Relaxed crystal structures

(NH4)2Ni(H2P2O7)2·2H2O (P-1), relaxed in r2SCAN+U+rVV10:
{"group": "P-1", "cell": {"a": 6.945, "b": 7.146, "c": 7.696, "alpha": 80.07, "beta": 68.92, "gamma": 87.64}, "sites": [["N", "2i", 0.4232, 0.7896, 0.1945], ["H", "2i", 0.1036, 0.2058, 0.6652], ["H", "2i", 0.1229, 0.3402, 0.8029], ["H", "2i", 0.2492, 0.4756, 0.0424], ["H", "2i", 0.3215, 0.8921, 0.173], ["H", "2i", 0.3676, 0.6584, 0.1956], ["H", "2i", 0.4389, 0.79, 0.3225], ["H", "2i", 0.4032, 0.2166, 0.4384], ["H", "2i", 0.4348, 0.1827, 0.9114], ["Ni", "1a", 0, 0, 0], ["P", "2i", 0.1445, 0.2325, 0.2719], ["P", "2i", 0.2709, 0.7157, 0.7355], ["O", "2i", 0.0439, 0.2335, 0.7941], ["O", "2i", 0.097, 0.7301, 0.6402], ["O", "2i", 0.1829, 0.1096, 0.1215], ["O", "2i", 0.2078, 0.1528, 0.436], ["O", "2i", 0.2472, 0.5189, 0.8514], ["O", "2i", 0.2553, 0.4298, 0.1761], ["O", "2i", 0.2616, 0.8786, 0.8372], ["O", "2i", 0.4659, 0.732, 0.5506]]}

Ni2P2O7 (C2/m), relaxed in r2SCAN+U+rVV10:
{"group": "C2/m", "cell": {"a": 6.414, "b": 8.219, "c": 4.458, "beta": 102.71}, "sites": [["Ni", "4g", 0, 0.3129, 0], ["P", "4i", 0.2214, 0, 0.4083], ["O", "2c", 0, 0, 0.5], ["O", "4i", 0.38, 0, 0.7182], ["O", "8j", 0.2309, 0.1548, 0.2237]]}
